Relaxed structures: I41/amd MoB(001) on Fm-3m TiC(100)

5 cells of MoB(001) on 5 of TiC(100), with [210] along [01-3]; the film is strained by −1.8% and −1.8% in the plane and +1.7% along its normal. The learned potential PET-MAD placed the film on the substrate, for up to three pairs of terminations. DFT then relaxed up to 6 Å on each side of the interface, with the rest of the substrate held and the rest of the film rigid, and the same atoms of each slab alone.

The interface (30 B, 30 C, 30 Mo and 30 Ti atoms), relaxed in r2SCAN+rVV10:
120
Lattice="3.0589 6.1178 0 -6.1178 3.0589 0 0 0 38.4" pbc="T T F"
C -0.001 0 7.235
C -3.06 3.059 7.235
C -0.001 3.059 7.235
C -3.06 6.118 7.235
C -0.001 6.118 7.235
Ti -1.531 1.53 7.336
Ti -4.59 4.589 7.336
Ti -1.531 4.589 7.336
Ti 1.528 4.589 7.336
Ti -1.531 7.648 7.336
Ti -0.001 0.002 9.425
C -1.531 1.529 9.409
Ti -3.06 3.061 9.425
Ti -0.001 3.061 9.425
C -4.59 4.588 9.409
C -1.531 4.588 9.409
C 1.528 4.588 9.409
Ti -3.06 6.12 9.425
Ti -0.001 6.12 9.425
C -1.531 7.647 9.409
Ti -1.531 1.532 11.569
C -3.059 3.058 11.562
C 0 3.058 11.562
Ti -4.589 4.591 11.569
Ti -1.531 4.591 11.569
Ti 1.528 4.591 11.569
C -3.059 6.117 11.562
C 0 6.117 11.562
C 3.059 6.117 11.562
Ti -1.53 7.65 11.569
Ti -0.003 0.002 13.708
C -1.53 1.53 13.717
Ti -3.057 3.058 13.708
Ti 0 3.057 13.707
C -4.587 4.587 13.743
C -1.528 4.592 13.743
C 1.526 4.586 13.743
Ti -3.059 6.118 13.711
Ti -0.001 6.121 13.707
C -1.532 7.65 13.743
Ti -1.53 1.53 15.836
Ti -4.573 4.587 15.845
Ti -1.527 4.603 15.843
Ti 1.526 4.574 15.843
Ti -1.545 7.649 15.845
C -3.06 3.075 15.869
C 0.015 3.061 15.871
C -3.059 6.118 15.938
C -0.015 6.116 15.871
C -3.058 9.16 15.869
Ti 0.002 2.989 17.917
Ti -2.987 3.056 17.914
Ti 2.986 6.12 17.914
Ti -0.003 6.187 17.917
C -1.53 1.529 17.958
Ti -3.059 6.118 18.076
C -4.574 4.502 18.296
C -1.448 4.603 18.295
C 1.447 4.573 18.294
C -1.545 7.733 18.294
B -1.278 3.739 19.69
B -5.432 4.33 19.684
B 1.278 5.435 19.69
B -0.687 7.902 19.683
Mo -1.53 1.528 20.163
B -3.058 6.117 20.287
Mo 0.942 3.409 20.457
Mo -3.407 3.984 20.467
Mo -0.941 5.765 20.459
Mo -2.71 8.248 20.467
Mo 0.59 1.225 22.228
Mo -3.647 1.831 22.228
Mo -1.236 3.648 22.235
Mo 1.237 5.525 22.234
Mo -3.059 6.116 22.384
B -1.529 1.528 22.952
B 0.915 3.38 22.975
B -3.378 3.97 22.97
B -0.914 5.793 22.975
B -2.739 8.262 22.97
B -0.31 2.447 23.99
B -4.588 3.057 23.981
B 2.136 4.3 24.034
B -2.135 4.873 24.034
B 0.311 6.725 23.99
Mo -0.609 0.31 24.719
Mo -2.449 2.745 24.719
Mo 0 4.586 24.725
Mo -4.301 5.187 24.741
Mo -1.816 7.045 24.741
Mo -0.305 2.445 26.527
Mo -4.588 3.057 26.527
Mo -2.141 4.892 26.527
Mo 0.307 6.727 26.527
Mo -3.976 7.339 26.527
B -2.448 2.75 27.245
B -0.001 4.586 27.245
B -4.283 5.198 27.245
B 2.447 6.421 27.245
B -1.836 7.033 27.245
B -1.531 1.528 28.309
B 0.916 3.363 28.309
B -3.366 3.975 28.309
B -0.919 5.81 28.309
B -2.754 8.257 28.309
Mo 0.611 1.222 28.97
Mo -1.224 3.669 28.97
Mo 1.223 5.504 28.97
Mo -3.059 6.116 28.97
Mo -0.612 7.951 28.97
Mo -1.53 1.534 30.893
Mo 0.917 3.369 30.893
Mo -3.365 3.981 30.893
Mo -0.918 5.816 30.893
Mo -2.754 8.264 30.893
B 0.611 1.229 31.229
B -3.672 1.84 31.229
B -1.224 3.676 31.229
B 1.223 5.511 31.229
B -3.06 6.123 31.229

The strained slab of I41/amd MoB(001) alone (30 B and 30 Mo atoms), relaxed in r2SCAN+rVV10:
60
Lattice="3.0589 6.1178 0 -6.1178 3.0589 0 0 0 25.6" pbc="T T F"
B -1.221 3.664 7.16
B -5.504 4.275 7.16
B 1.226 5.499 7.16
B -3.057 6.111 7.16
B -0.61 7.946 7.16
Mo -1.527 1.522 7.591
Mo 0.92 3.358 7.591
Mo -3.363 3.97 7.591
Mo -0.916 5.805 7.591
Mo -2.751 8.252 7.591
Mo -1.222 3.664 9.452
Mo -5.504 4.276 9.452
Mo 1.226 5.499 9.452
Mo -3.057 6.111 9.452
Mo -0.61 7.946 9.452
B -1.527 1.523 10.137
B 0.92 3.358 10.137
B -3.363 3.97 10.137
B -0.916 5.805 10.137
B -2.751 8.252 10.137
B -0.304 2.44 11.191
B -4.586 3.052 11.191
B -2.139 4.887 11.191
B 0.308 6.723 11.191
B -3.974 7.334 11.191
Mo -2.445 2.746 11.907
Mo 0.002 4.581 11.907
Mo -4.28 5.193 11.907
Mo 2.449 6.417 11.907
Mo -1.833 7.029 11.907
Mo -0.304 2.44 13.702
Mo -4.586 3.052 13.702
Mo -2.139 4.887 13.702
Mo 0.308 6.723 13.702
Mo -3.974 7.334 13.702
B -2.446 2.746 14.421
B 0.001 4.581 14.421
B -4.282 5.193 14.421
B 2.448 6.416 14.421
B -1.834 7.028 14.421
B -1.529 1.523 15.484
B 0.918 3.358 15.484
B -3.365 3.97 15.484
B -0.917 5.805 15.484
B -2.753 8.252 15.484
Mo -1.222 3.664 16.146
Mo -5.505 4.276 16.146
Mo 1.225 5.499 16.146
Mo -3.058 6.111 16.146
Mo -0.611 7.946 16.146
Mo -1.529 1.529 18.069
Mo 0.919 3.364 18.069
Mo -3.364 3.976 18.069
Mo -0.917 5.811 18.069
Mo -2.752 8.259 18.069
B 0.612 1.224 18.405
B -3.67 1.835 18.405
B -1.223 3.671 18.405
B 1.224 5.506 18.405
B -3.058 6.118 18.405
